Relaxed crystal structures

MnAl2Ge (Cmcm), relaxed in r2SCAN:
{"group": "Cmcm", "cell": {"a": 3.82, "b": 7.846, "c": 7.956}, "sites": [["Mn", "4c", 0, 0.1894, 0.25], ["Al", "8f", 0, 0.1591, 0.5745], ["Ge", "4c", 0, 0.4997, 0.25]]}

YMnGe2 (Cmcm), relaxed in r2SCAN:
{"group": "Cmcm", "cell": {"a": 4.549, "b": 16.561, "c": 4.146}, "sites": [["Y", "4c", 0, 0.0993, 0.25], ["Mn", "4c", 0, 0.3096, 0.25], ["Ge", "4c", 0, 0.4542, 0.25], ["Ge", "4c", 0, 0.766, 0.25]]}

SmMnSb2 (P4/nmm), relaxed in r2SCAN:
{"group": "P4/nmm", "origin": 2, "cell": {"a": 4.302, "c": 10.822}, "sites": [["Sm", "2c", 0.25, 0.25, 0.228], ["Mn", "2b", 0.75, 0.25, 0.5], ["Sb", "2a", 0.75, 0.25, 0], ["Sb", "2c", 0.25, 0.25, 0.6685]]}

LaMnBi2 (P4/nmm), relaxed in r2SCAN:
{"group": "P4/nmm", "origin": 2, "cell": {"a": 4.51, "c": 11.307}, "sites": [["La", "2c", 0.25, 0.25, 0.2318], ["Mn", "2b", 0.75, 0.25, 0.5], ["Bi", "2a", 0.75, 0.25, 0], ["Bi", "2c", 0.25, 0.25, 0.6657]]}

YMnBi2 (P4/nmm), relaxed in r2SCAN:
{"group": "P4/nmm", "origin": 2, "cell": {"a": 4.425, "c": 10.779}, "sites": [["Y", "2c", 0.25, 0.25, 0.233], ["Mn", "2b", 0.75, 0.25, 0.5], ["Bi", "2a", 0.75, 0.25, 0], ["Bi", "2c", 0.25, 0.25, 0.6773]]}

GdMnBi2 (P4/nmm), relaxed in r2SCAN:
{"group": "P4/nmm", "origin": 2, "cell": {"a": 4.44, "c": 10.835}, "sites": [["Gd", "2c", 0.25, 0.25, 0.2338], ["Mn", "2b", 0.75, 0.25, 0.5], ["Bi", "2a", 0.75, 0.25, 0], ["Bi", "2c", 0.25, 0.25, 0.6757]]}

YMnBi2 (P-3m1), relaxed in r2SCAN:
{"group": "P-3m1", "cell": {"a": 4.302, "c": 7.032}, "sites": [["Y", "1a", 0, 0, 0], ["Mn", "1b", 0, 0, 0.5], ["Bi", "2d", "1/3", "2/3", 0.2806]]}

YMnBi2 (P63/mmc), relaxed in r2SCAN:
{"group": "P6_3/mmc", "cell": {"a": 4.43, "c": 26.206}, "sites": [["Y", "4f", "1/3", "2/3", 0.0699], ["Mn", "4e", 0, 0, 0.1912], ["Bi", "2a", 0, 0, 0], ["Bi", "4f", "1/3", "2/3", 0.6414], ["Bi", "2c", "1/3", "2/3", 0.25]]}
